Relaxed structures from a DFT study of these cases:
- HfCl4 adsorbed on a full inhibitor layer of trimethoxy(propyl)silane (bound by Si(nPr)(OMe)3 + H* → SiC5H13O2* + CH4O; 2.5 per nm²) on amorphous HfO2 with 6.7 OH per nm²
- the reaction HfCl4 → HfCl3* + Cl* at a full inhibitor layer of trimethoxy(propyl)silane (bound by Si(nPr)(OMe)3 + H* → SiC5H13O2* + CH4O; 2.5 per nm²) on amorphous HfO2 with 6.7 OH per nm²
- the reaction O-H* + HfCl4 → O-HfCl3* + HCl at a full inhibitor layer of trimethoxy(propyl)silane (bound by Si(nPr)(OMe)3 + H* → SiC5H13O2* + CH4O; 2.5 per nm²) on amorphous HfO2 with 6.7 OH per nm²
- HfCl4 adsorbed on a full inhibitor layer of trimethoxy(propyl)silane (bound by Si(nPr)(OMe)3 + H* → SiC5H13O2* + CH4O; 2.5 per nm²), less one molecule per cell, on amorphous HfO2 with 6.7 OH per nm²
- the reaction HfCl4 → HfCl3* + Cl* at a full inhibitor layer of trimethoxy(propyl)silane (bound by Si(nPr)(OMe)3 + H* → SiC5H13O2* + CH4O; 2.5 per nm²), less one molecule per cell, on amorphous HfO2 with 6.7 OH per nm²
- the reaction O-H* + HfCl4 → O-HfCl3* + HCl at a full inhibitor layer of trimethoxy(propyl)silane (bound by Si(nPr)(OMe)3 + H* → SiC5H13O2* + CH4O; 2.5 per nm²), less one molecule per cell, on amorphous HfO2 with 6.7 OH per nm²

They can include metastable forms and reference structures, such as a clean host or a free molecule. Learned potentials proposed many of the starting structures, and made any amorphous part.

A slab (C15H50Hf28O69Si3), relaxed in r2SCAN+rVV10 with the first 49 atoms held:
165
Lattice="11.0452 0 0 -0.3012 10.8186 0 0 0 30" pbc="T T F"
H 3.936 6.808 6
O 4.147 7.473 6.655
H 0.503 1.544 7.021
H 2.618 3.776 7.005
O 1.034 0.885 7.479
O 1.971 3.436 7.627
H 6.892 8.544 7.691
O 1.544 9.102 7.87
O 9.528 8.735 8.066
Hf 3.057 7.979 8.209
H 4.377 10.627 8.22
O 2.018 6.307 8.3
O 4.565 9.685 8.312
O 6.901 8.257 8.61
Hf -0.088 9.996 8.559
O 10.165 4.413 8.75
Hf 2.333 1.742 8.914
O 4.261 1.958 8.916
Hf 1.026 4.792 8.981
H 6.879 6.044 8.958
O 9.872 0.572 9.287
O 6.962 5.309 9.578
O 7.571 2.533 9.751
Hf 8.725 8.243 9.782
O 1.72 0.124 9.932
Hf 5.617 9.168 10.042
O 1.548 3.061 10.13
Hf 8.717 4.309 10.109
O 3.958 7.954 10.117
Hf 5.618 2.347 10.356
O 9.403 6.454 10.389
O 10.53 9.066 10.431
O 5.564 0.263 10.567
Hf 8.797 1.012 10.78
O 7.66 9.826 10.836
O 0.983 5.385 10.872
O 5.046 4.194 10.951
O 6.887 7.56 10.973
O 9.74 2.813 11.216
Hf 6.206 5.764 11.69
O 1.466 8.172 11.661
Hf 0.733 10.249 11.7
Hf -0.152 6.857 11.828
Hf 0.517 3.438 11.92
O 7.726 4.499 11.956
O 4.279 2.079 12.061
O 6.846 1.814 12.203
Hf 3.387 7.977 12.179
O 5.192 9.052 12.168
O 9.918 0.151 12.284
O 0.94 1.462 12.321
O 4.162 6.11 12.337
O 10.305 5.02 12.593
O 2.814 10.184 12.568
Hf 5.144 0.313 12.674
Hf 3.996 4.023 12.712
Hf 7.386 8.704 12.745
O 9.407 8.083 12.776
O 2.095 3.747 13.215
O 6.785 6.85 13.441
O 6.652 10.435 13.526
Hf 7.447 3.109 13.638
O 5.694 4.191 13.643
O 0.454 9.877 13.716
O 0.419 6.832 13.888
Hf 10.759 1.048 13.989
O 3.018 8.097 14.211
O 8.842 1.744 14.314
O 10.954 3.139 14.276
O 4.366 0.351 14.569
Hf 10.244 5.141 14.578
Hf 10.182 8.58 14.733
Hf 2.268 10.13 14.738
O 8.268 4.742 14.756
O 7.964 8.735 14.849
H 5.767 4.926 14.935
O 1.572 1.162 15.017
O 6.503 1.912 15.072
O 3.209 5.02 15.098
Hf 7.871 0.125 15.185
Hf 1.837 3.314 15.249
Hf 7.421 6.7 15.352
Hf 1.987 6.79 15.363
O 9.627 10.491 15.397
O 9.477 6.825 15.59
O 0.783 5.062 15.847
O 5.889 5.404 15.827
O 0.955 8.525 15.868
O 3.621 2.734 16.02
O 5.79 8.03 16.083
Hf 5.064 1.257 16.307
H 4.919 7.655 16.334
H 5.853 8.991 16.334
O 3.094 10.327 16.707
O 6.263 10.663 16.656
H 10.164 1.917 16.823
Hf 4.274 4.648 16.921
O 3.397 6.803 16.887
H 0.404 0.734 17.114
H 8.192 3.204 17.052
O 0.946 2.709 17.374
H 8.809 8.386 17.438
C -0.032 1.667 17.462
O 5.503 2.996 17.504
H 9.181 4.614 17.498
O 7.655 6.703 17.734
H 3.491 7.353 17.681
H 10.514 6.348 17.8
C 8.591 3.785 17.891
H 6.282 3.262 18.02
O 2.686 4.42 18.135
C 8.093 8.008 18.167
H 7.246 8.696 18.225
H 1.169 6.481 18.301
Si 3.202 10.186 18.292
O 4.519 0.676 18.527
H 10.658 1.559 18.49
H 9.235 3.17 18.512
O 5.276 5.605 18.484
H 0.377 8.983 18.48
C 0.172 6.157 18.615
Si 1.364 3.729 18.657
O 7.524 4.241 18.705
O 3.951 8.781 18.705
Si 6.812 5.719 18.837
H 1.507 0.491 19.017
O 0.169 4.789 18.979
H 8.595 7.933 19.13
C 1.721 10.417 19.37
H -0.119 6.742 19.488
C 0.746 9.248 19.477
H 6.289 0.5 19.574
C 5.299 0.949 19.688
H 5.394 2.03 19.788
H 1.279 8.367 19.841
H 4.255 7.248 20.021
C 4.171 8.335 20.043
H 9.989 10.343 20.005
H 2.513 2.185 20.131
C 1.622 2.81 20.249
H 5.103 8.757 20.427
C 10.631 9.559 20.416
H 2.079 10.681 20.374
H 0.8 2.132 20.506
H 9.275 6.269 20.535
H 4.81 0.544 20.578
C 7.109 6.31 20.58
H 10.008 8.68 20.6
H 6.967 7.393 20.657
H 3.351 8.629 20.705
H 2.639 4.503 21.129
H 8.555 4.827 21.173
H 6.304 5.872 21.181
C 8.464 5.916 21.178
C 1.849 3.795 21.404
H -0.047 9.907 21.385
H 0.943 4.39 21.553
H 3.157 2.527 22.58
C 8.668 6.452 22.589
H 8.616 7.544 22.605
C 2.225 3.086 22.7
H 1.448 2.375 22.993
H 9.638 6.157 22.994
H 7.894 6.078 23.264
H 2.36 3.79 23.524

A slab (C15Cl3H49Hf29O69Si3), relaxed in r2SCAN+rVV10 with the first 49 atoms held:
168
Lattice="11.0452 0 0 -0.3012 10.8186 0 0 0 32.5" pbc="T T F"
H 3.936 6.808 6
O 4.147 7.473 6.655
H 0.503 1.544 7.021
H 2.618 3.776 7.005
O 1.034 0.885 7.479
O 1.971 3.436 7.627
H 6.892 8.544 7.691
O 1.544 9.102 7.869
O 9.528 8.735 8.066
Hf 3.057 7.979 8.209
H 4.377 10.627 8.22
O 2.018 6.307 8.3
O 4.565 9.685 8.312
O 6.901 8.257 8.61
Hf -0.088 9.996 8.559
O 10.165 4.413 8.75
Hf 2.333 1.742 8.914
O 4.261 1.958 8.916
Hf 1.026 4.792 8.981
H 6.879 6.044 8.958
O 9.872 0.572 9.287
O 6.962 5.309 9.578
O 7.571 2.533 9.751
Hf 8.725 8.243 9.782
O 1.72 0.124 9.932
Hf 5.617 9.168 10.042
O 1.548 3.061 10.13
Hf 8.717 4.309 10.109
O 3.958 7.954 10.117
Hf 5.618 2.347 10.356
O 9.403 6.454 10.389
O 10.53 9.066 10.431
O 5.564 0.263 10.567
Hf 8.797 1.012 10.78
O 7.66 9.826 10.836
O 0.983 5.385 10.872
O 5.046 4.194 10.951
O 6.887 7.56 10.973
O 9.74 2.813 11.216
Hf 6.206 5.764 11.69
O 1.466 8.172 11.661
Hf 0.733 10.249 11.7
Hf -0.152 6.857 11.828
Hf 0.517 3.438 11.92
O 7.726 4.499 11.956
O 4.279 2.079 12.061
O 6.846 1.814 12.203
Hf 3.387 7.977 12.179
O 5.192 9.052 12.168
O 9.924 0.15 12.277
O 0.939 1.463 12.33
O 4.166 6.107 12.35
O 10.307 5.018 12.588
O 2.813 10.176 12.563
Hf 5.146 0.312 12.673
Hf 3.999 4.018 12.721
Hf 7.388 8.714 12.744
O 9.41 8.086 12.781
O 2.094 3.753 13.216
O 6.8 6.839 13.417
O 6.672 10.454 13.522
Hf 7.448 3.096 13.639
O 5.691 4.159 13.674
O 0.451 9.875 13.722
O 0.417 6.831 13.884
Hf 10.744 1.045 13.997
O 3.02 8.099 14.209
O 8.826 1.73 14.31
O 10.952 3.142 14.29
O 4.314 0.413 14.544
Hf 10.257 5.139 14.571
O 8.281 4.734 14.721
Hf 10.173 8.575 14.741
Hf 2.255 10.14 14.736
O 7.96 8.726 14.846
O 1.559 1.169 15.028
H 5.826 4.839 14.996
O 6.513 1.896 15.145
O 3.244 4.96 15.114
Hf 7.849 0.112 15.226
Hf 1.849 3.303 15.26
Hf 7.411 6.69 15.316
Hf 1.989 6.785 15.353
O 9.622 10.482 15.399
O 9.467 6.816 15.598
O 0.805 5.069 15.838
O 5.969 5.305 15.895
O 5.703 7.94 15.865
O 0.972 8.505 15.871
O 3.627 2.719 16.102
H 4.85 7.535 16.13
H 5.726 8.942 16.073
Hf 5.047 1.195 16.31
O 6.004 10.407 16.396
O 3.047 10.398 16.722
H 10.195 2.247 16.805
O 3.444 6.733 16.83
H 8.357 3.814 16.908
Hf 4.3 4.598 16.939
H 0.257 0.907 17.146
O 1.057 2.792 17.408
C 10.985 1.894 17.472
H 9.212 5.258 17.534
H 3.516 7.341 17.592
H 9.008 8.463 17.632
H 7.313 9.055 17.579
O 5.596 2.874 17.651
O 7.555 6.994 17.696
C 8.741 4.315 17.797
C 7.998 8.334 18.022
H 10.648 6.733 18.119
Cl 8.071 1.034 18.178
H -0.151 9.862 18.24
O 2.818 4.436 18.266
H 1.36 6.605 18.302
Si 3.045 10.123 18.301
H 9.437 3.71 18.359
H 10.59 1.847 18.486
O 5.287 5.64 18.509
O 4.628 0.311 18.737
Si 1.435 3.807 18.714
O 7.62 4.591 18.682
C 0.401 6.324 18.747
O 3.506 8.587 18.69
Si 6.759 6.064 18.834
O 0.263 4.931 18.86
H 1.657 0.825 19.028
H 8.018 8.472 19.1
Hf 6.711 2.801 19.228
C 0.302 9.765 19.232
H 0.555 8.709 19.332
C 1.576 10.611 19.298
H 5.82 9.88 19.463
H 0.335 6.771 19.743
H 3.215 6.845 19.738
C 5.143 10.663 19.809
C 3.342 7.909 19.942
H 10.336 0.378 20.226
H 6.045 0.654 20.235
H 9.188 7.221 20.333
H 9.456 9.542 20.297
C 10.357 10.158 20.322
H 1.916 10.67 20.342
H 2.329 2.305 20.43
C 1.453 2.953 20.357
H 0.569 2.325 20.51
H 2.478 8.29 20.49
C 7.112 6.629 20.559
H 4.24 8.034 20.55
H 4.526 10.306 20.637
H 6.711 7.632 20.747
H 8.968 5.542 20.771
Cl 5.024 3.111 20.853
Cl 8.447 2.679 20.988
C 8.593 6.552 20.962
H 6.524 5.958 21.2
H 2.37 4.663 21.32
H -0.238 10.042 21.312
H 0.615 4.624 21.439
C 1.512 3.999 21.482
C 8.816 6.906 22.425
H 8.468 7.918 22.646
H 9.875 6.851 22.687
H 2.528 2.743 22.924
C 1.622 3.35 22.854
H 0.764 2.699 23.038
H 8.276 6.214 23.075
H 1.655 4.095 23.652

A slab (C15Cl4H50Hf29O69Si3), relaxed in r2SCAN+rVV10 with the first 49 atoms held:
170
Lattice="11.0452 0 0 -0.3012 10.8186 0 0 0 32.5" pbc="T T F"
H 3.936 6.808 6
O 4.147 7.473 6.655
H 0.503 1.544 7.021
H 2.618 3.776 7.005
O 1.034 0.885 7.479
O 1.971 3.436 7.627
H 6.892 8.544 7.691
O 1.544 9.102 7.869
O 9.528 8.735 8.066
Hf 3.057 7.979 8.209
H 4.377 10.627 8.22
O 2.018 6.307 8.3
O 4.565 9.685 8.312
O 6.901 8.257 8.61
Hf -0.088 9.996 8.559
O 10.165 4.413 8.75
Hf 2.333 1.742 8.914
O 4.261 1.958 8.916
Hf 1.026 4.792 8.981
H 6.879 6.044 8.958
O 9.872 0.572 9.287
O 6.962 5.309 9.578
O 7.571 2.533 9.751
Hf 8.725 8.243 9.782
O 1.72 0.124 9.932
Hf 5.617 9.168 10.042
O 1.548 3.061 10.13
Hf 8.717 4.309 10.109
O 3.958 7.954 10.117
Hf 5.618 2.347 10.356
O 9.403 6.454 10.389
O 10.53 9.066 10.431
O 5.564 0.263 10.567
Hf 8.797 1.012 10.78
O 7.66 9.826 10.836
O 0.983 5.385 10.872
O 5.046 4.194 10.951
O 6.887 7.56 10.973
O 9.74 2.813 11.216
Hf 6.206 5.764 11.69
O 1.466 8.172 11.661
Hf 0.733 10.249 11.7
Hf -0.152 6.857 11.828
Hf 0.517 3.438 11.92
O 7.726 4.499 11.956
O 4.279 2.079 12.061
O 6.846 1.814 12.203
Hf 3.387 7.977 12.179
O 5.192 9.052 12.168
O 9.971 0.168 12.25
O 0.983 1.479 12.344
O 4.167 6.11 12.336
O 10.308 5.02 12.602
O 2.827 10.162 12.556
Hf 5.196 0.321 12.666
Hf 4.01 4.016 12.678
O 9.403 8.092 12.766
Hf 7.372 8.706 12.774
O 2.112 3.787 13.221
O 6.784 6.835 13.442
O 6.661 10.458 13.565
Hf 7.416 3.089 13.686
O 5.66 4.155 13.667
O 0.453 9.887 13.714
O 0.402 6.825 13.901
Hf 10.771 1.057 14.001
O 8.823 1.71 14.246
O 2.988 8.081 14.212
O -0.072 3.142 14.272
O 4.297 0.481 14.506
Hf 10.203 5.129 14.591
Hf 10.146 8.566 14.73
Hf 2.267 10.114 14.656
O 8.264 4.659 14.774
O 7.972 8.763 14.847
H 5.755 4.801 15.028
O 1.588 1.211 15.076
O 6.482 1.89 15.203
Hf 1.876 3.353 15.191
O 3.193 5.059 15.159
Hf 7.908 0.155 15.257
Hf 7.323 6.72 15.398
Hf 1.923 6.811 15.381
O 9.651 10.496 15.356
O 9.417 6.815 15.562
O 0.77 5.013 15.863
O 5.924 5.223 15.931
O 0.924 8.516 15.864
O 5.811 7.985 15.989
O 3.679 2.84 16.214
H 4.953 7.608 16.224
Hf 4.893 1.154 16.318
H 5.847 9.432 16.395
O 3.159 10.167 16.541
O 6.035 10.443 16.527
Hf 4.184 4.804 17.027
O 3.306 6.767 16.98
H 6.514 2.942 17.086
H 9.223 4.073 17.067
H 0.367 3.033 17.153
H 8.047 8.765 17.297
Cl 8.752 1.337 17.569
H 1.87 2.147 17.636
O 7.617 6.79 17.711
H 3.419 7.425 17.698
O 5.951 2.529 17.767
H 0.34 10.335 17.813
C 0.843 2.397 17.92
H 0.251 1.488 17.953
C 9.224 4.464 18.084
H 9.528 5.507 18.078
C 8.239 8.038 18.085
Si 2.752 10.086 18.105
H 9.316 7.895 18.195
O 3.828 0.717 18.427
O 2.898 4.368 18.462
O 5.44 5.469 18.52
O 7.865 4.325 18.598
H 0.8 8.848 18.564
C 0.972 9.935 18.613
H 9.89 3.884 18.715
O 3.576 8.816 18.746
Si 6.955 5.75 18.864
H 7.805 8.431 19.002
O 0.795 3.025 19.178
Hf 7.273 2.27 19.425
O 0.9 5.731 19.417
H 4.028 2.444 19.509
Si 1.74 4.321 19.563
H 9.44 10.228 19.593
C 3.651 1.44 19.658
H 2.593 1.491 19.898
Cl 6.666 0.057 19.99
H 0.773 0.734 19.979
H 10.356 6.877 19.96
H 3.747 7.217 19.999
C 3.28 8.2 20.006
C 0.509 10.461 19.984
H 2.204 8.075 20.141
C -0.077 6.081 20.382
H 6.077 8.123 20.438
C 10.169 9.949 20.357
H 4.204 0.953 20.46
C 7.393 6.398 20.543
H 8.368 6.891 20.471
H 10.165 8.861 20.457
H 10.316 5.239 20.64
Cl 9.204 2.439 20.799
H 3.699 8.792 20.823
H 1.223 10.184 20.768
Cl 5.918 3.371 21.032
H 7.548 5.543 21.207
C 6.387 7.369 21.169
C 2.233 4.104 21.339
H 3.961 5.372 21.269
H 0.384 6.457 21.302
H 9.83 10.379 21.3
H 5.484 6.813 21.432
H 2.784 3.165 21.456
H 2.522 6.189 21.847
H 1.317 3.976 21.93
C 3.08 5.247 21.904
H 7.822 8.663 22.146
C 6.945 8.063 22.403
H 6.21 8.735 22.851
H 7.244 7.333 23.158
C 3.522 5.008 23.341
H 4.113 4.092 23.413
H 4.135 5.831 23.715
H 2.659 4.902 24.003

A slab (C15Cl4H50Hf29O69Si3), relaxed in r2SCAN+rVV10 with the first 49 atoms held:
170
Lattice="11.0452 0 0 -0.3012 10.8186 0 0 0 32.5" pbc="T T F"
H 3.936 6.808 6
O 4.147 7.473 6.655
H 0.503 1.544 7.021
H 2.618 3.776 7.005
O 1.034 0.885 7.479
O 1.971 3.436 7.627
H 6.892 8.544 7.691
O 1.544 9.102 7.869
O 9.528 8.735 8.066
Hf 3.057 7.979 8.209
H 4.377 10.627 8.22
O 2.018 6.307 8.3
O 4.565 9.685 8.312
O 6.901 8.257 8.61
Hf -0.088 9.996 8.559
O 10.165 4.413 8.75
Hf 2.333 1.742 8.914
O 4.261 1.958 8.916
Hf 1.026 4.792 8.981
H 6.879 6.044 8.958
O 9.872 0.572 9.287
O 6.962 5.309 9.578
O 7.571 2.533 9.751
Hf 8.725 8.243 9.782
O 1.72 0.124 9.932
Hf 5.617 9.168 10.042
O 1.548 3.061 10.13
Hf 8.717 4.309 10.109
O 3.958 7.954 10.117
Hf 5.618 2.347 10.356
O 9.403 6.454 10.389
O 10.53 9.066 10.431
O 5.564 0.263 10.567
Hf 8.797 1.012 10.78
O 7.66 9.826 10.836
O 0.983 5.385 10.872
O 5.046 4.194 10.951
O 6.887 7.56 10.973
O 9.74 2.813 11.216
Hf 6.206 5.764 11.69
O 1.466 8.172 11.661
Hf 0.733 10.249 11.7
Hf -0.152 6.857 11.828
Hf 0.517 3.438 11.92
O 7.726 4.499 11.956
O 4.279 2.079 12.061
O 6.846 1.814 12.203
Hf 3.387 7.977 12.179
O 5.192 9.052 12.168
O 9.961 0.172 12.251
O 0.983 1.478 12.316
O 4.177 6.114 12.332
O 10.286 5.033 12.568
O 2.794 10.176 12.552
Hf 5.167 0.3 12.652
Hf 4.002 4.003 12.736
O 9.409 8.107 12.81
Hf 7.392 8.677 12.775
O 2.078 3.841 13.18
O 6.794 6.851 13.503
O 6.691 10.442 13.527
Hf 7.461 3.132 13.604
O 5.742 4.226 13.588
O 0.447 9.897 13.718
O 0.409 6.862 13.891
Hf 10.793 1.075 13.96
O -0.073 3.158 14.22
O 3.045 8.116 14.246
O 8.849 1.742 14.252
O 4.388 0.187 14.54
Hf 10.23 5.148 14.544
Hf 2.222 10.112 14.746
O 8.264 4.713 14.753
H 5.718 4.993 14.769
Hf 10.167 8.591 14.782
O 7.926 8.728 14.897
O 1.59 1.23 15.016
O 3.193 5.144 14.996
O 6.519 1.835 15.077
Hf 7.95 0.164 15.173
Hf 1.861 3.368 15.189
O 9.644 10.536 15.323
O 3.872 2.843 15.362
Hf 1.96 6.801 15.371
Hf 7.463 6.659 15.457
O 9.491 6.801 15.568
O 5.807 5.427 15.698
O 0.764 5.067 15.78
O 0.998 8.606 15.845
H 5.507 9.443 15.912
Hf 4.919 1.354 16.128
O 5.924 10.175 16.392
H 10.891 2.717 16.725
Hf 4.259 4.702 16.778
O 2.993 10.743 16.766
H 8.909 3.727 16.911
O 3.211 6.564 17.043
O 6.385 7.721 17.048
H 0.989 1.489 17.345
O 2.413 3.789 17.369
H 9.91 5.158 17.363
H 5.812 7.071 17.511
C 0.122 2.103 17.597
O 5.074 2.862 17.582
C 9.042 4.55 17.616
O 7.863 5.372 17.591
Cl 7.887 1.024 17.662
H 3.291 7.283 17.694
H 10.325 1.443 17.786
Cl 9.01 8.749 17.895
H 5.729 2.925 18.306
Hf 6.722 9.444 18.29
Si 3.003 10.374 18.338
O 5.369 5.469 18.362
O 2.783 8.766 18.461
H 9.211 4.123 18.602
O 4.922 0.068 18.672
O 0.353 2.912 18.735
Si 1.566 4.026 18.74
O 0.913 5.528 18.775
Si 6.847 5.19 18.931
H 0.227 9.845 19.129
H 2.168 1.453 19.334
O 6.874 3.606 19.421
H 10.299 6.555 19.388
H 0.054 0.637 19.55
C 2.202 0.39 19.573
H 1.202 8.128 19.615
H 2.664 7.126 19.679
C 2.288 8.144 19.652
H 6.158 1.214 19.842
C -0.009 5.865 19.8
Cl 5.323 8.223 19.792
C 0.465 10.672 19.799
C 5.16 0.803 19.901
H 4.439 1.609 19.996
H 8.271 2.19 19.982
H 3.422 3.114 19.989
H 7.747 7.186 20.081
H 10.52 4.979 20.184
C 2.573 3.737 20.287
C 7.58 6.142 20.345
C 7.715 3.02 20.415
Cl 7.688 10.218 20.425
H 2.735 0.348 20.529
H 3.831 5.482 20.509
H 8.589 5.734 20.467
H 2.627 8.665 20.547
H 0.494 6.352 20.641
H 5.106 0.126 20.754
H 8.42 3.744 20.825
H 1.961 3.097 20.936
C 3.125 4.902 21.111
H 7.098 2.642 21.234
C 0.214 10.275 21.25
H 2.32 5.585 21.397
H 10.248 9.887 21.372
H 5.824 6.367 21.582
H 0.917 9.517 21.601
C 6.862 6.05 21.694
H 0.621 0.327 21.904
H 6.826 5.009 22.029
H 4.652 3.739 22.114
C 3.817 4.396 22.372
H 7.536 7.959 22.448
C 7.541 6.91 22.752
H 8.583 6.609 22.89
H 3.122 3.822 22.99
H 4.213 5.213 22.977
H 7.039 6.831 23.719

A slab (C10Cl4H38Hf29O67Si2), relaxed in r2SCAN+rVV10 with the first 49 atoms held:
150
Lattice="11.0452 0 0 -0.3012 10.8186 0 0 0 30" pbc="T T F"
H 3.936 6.808 6
O 4.147 7.473 6.655
H 0.503 1.544 7.021
H 2.618 3.776 7.005
O 1.034 0.885 7.479
O 1.971 3.436 7.627
H 6.892 8.544 7.691
O 1.544 9.102 7.87
O 9.528 8.735 8.066
Hf 3.057 7.979 8.209
H 4.377 10.627 8.22
O 2.018 6.307 8.3
O 4.565 9.685 8.312
O 6.901 8.257 8.61
Hf -0.088 9.996 8.559
O 10.165 4.413 8.75
Hf 2.333 1.742 8.914
O 4.261 1.958 8.916
Hf 1.026 4.792 8.981
H 6.879 6.044 8.958
O 9.872 0.572 9.287
O 6.962 5.309 9.578
O 7.571 2.533 9.751
Hf 8.725 8.243 9.782
O 1.72 0.124 9.932
Hf 5.617 9.168 10.042
O 1.548 3.061 10.13
Hf 8.717 4.309 10.109
O 3.958 7.954 10.117
Hf 5.618 2.347 10.356
O 9.403 6.454 10.389
O 10.53 9.066 10.431
O 5.564 0.263 10.567
Hf 8.797 1.012 10.78
O 7.66 9.826 10.836
O 0.983 5.385 10.872
O 5.046 4.194 10.951
O 6.887 7.56 10.973
O 9.74 2.813 11.216
Hf 6.206 5.764 11.69
O 1.466 8.172 11.661
Hf 0.733 10.249 11.7
Hf -0.152 6.857 11.828
Hf 0.517 3.438 11.92
O 7.726 4.499 11.956
O 4.279 2.079 12.061
O 6.846 1.814 12.203
Hf 3.387 7.977 12.179
O 5.192 9.052 12.168
O 9.944 0.149 12.269
O 0.961 1.466 12.321
O 4.17 6.106 12.339
O 10.301 5.027 12.597
O 2.825 10.168 12.572
Hf 5.157 0.314 12.666
Hf 3.999 4.021 12.699
Hf 7.387 8.69 12.744
O 9.413 8.088 12.764
O 2.1 3.76 13.199
O 6.783 6.847 13.457
O 6.665 10.439 13.51
Hf 7.445 3.105 13.665
O 5.677 4.148 13.671
O 0.464 9.885 13.717
O 0.419 6.844 13.89
Hf 10.775 1.049 13.99
O 10.949 3.139 14.245
O 3.045 8.078 14.228
O 8.841 1.72 14.264
O 4.348 0.419 14.545
Hf 10.209 5.145 14.583
Hf 10.183 8.579 14.722
Hf 2.274 10.123 14.722
O 8.268 4.681 14.793
O 7.991 8.772 14.82
H 5.768 4.91 14.908
O 1.572 1.181 15.022
Hf 7.904 0.125 15.149
O 6.539 1.844 15.143
O 3.234 4.977 15.098
Hf 1.816 3.319 15.198
Hf 1.971 6.791 15.374
Hf 7.375 6.775 15.414
O 9.642 10.513 15.395
O 9.457 6.842 15.558
O 0.793 5.053 15.802
O 5.874 5.373 15.819
O 0.991 8.523 15.844
O 3.544 2.737 16.145
O 5.973 8.051 16.234
Hf 4.984 1.255 16.319
H 5.17 7.65 16.585
H 6.042 9.551 16.611
O 3.099 10.366 16.66
O 6.227 10.563 16.654
Hf 4.325 4.611 16.873
O 3.195 6.535 17.069
O 5.555 2.95 17.427
H 8.959 2.876 17.427
H 8.913 8.341 17.501
H 0.24 10.793 17.48
H 9.52 4.55 17.646
H 6.451 3.222 17.724
O 7.799 6.63 17.75
Cl 0.885 2.825 17.793
H 3.334 7.195 17.773
C 8.958 3.734 18.104
H 0.164 9.184 18.142
C 8.233 7.914 18.238
O 7.615 4.111 18.345
Si 3.069 10.211 18.259
H 7.376 8.577 18.367
C 0.214 10.239 18.421
O 4.466 0.644 18.515
O 5.426 5.519 18.475
O 3.763 8.767 18.642
H 9.112 10.502 18.614
O 3.273 4.215 18.805
Si 6.989 5.572 18.781
Cl 0.189 6.278 18.912
H 9.438 3.442 19.041
H 8.781 7.797 19.17
C 1.508 10.5 19.21
C 10.02 10.643 19.208
H 3.987 4.684 19.289
H 1.81 0.723 19.55
H 10.37 0.876 19.496
Hf 1.456 4.445 19.627
H 4.862 2.276 19.692
C 4.883 1.192 19.769
C 4.32 8.491 19.931
H 5.9 0.861 19.989
H 4.598 7.439 19.953
H 5.211 9.105 20.094
H 1.517 9.883 20.117
H 9.92 10.054 20.125
C 7.376 6.009 20.542
H 4.211 0.863 20.565
H 7.09 3.187 20.638
H 8.462 5.976 20.7
H 7.082 7.052 20.711
H 3.593 8.678 20.727
Cl 0.391 2.984 21.137
H 5.597 5.093 21.374
Cl 2.588 5.607 21.375
C 7.218 3.685 21.601
C 6.674 5.108 21.573
H 8.287 3.68 21.829
H 6.713 3.087 22.361
H 6.787 5.551 22.567
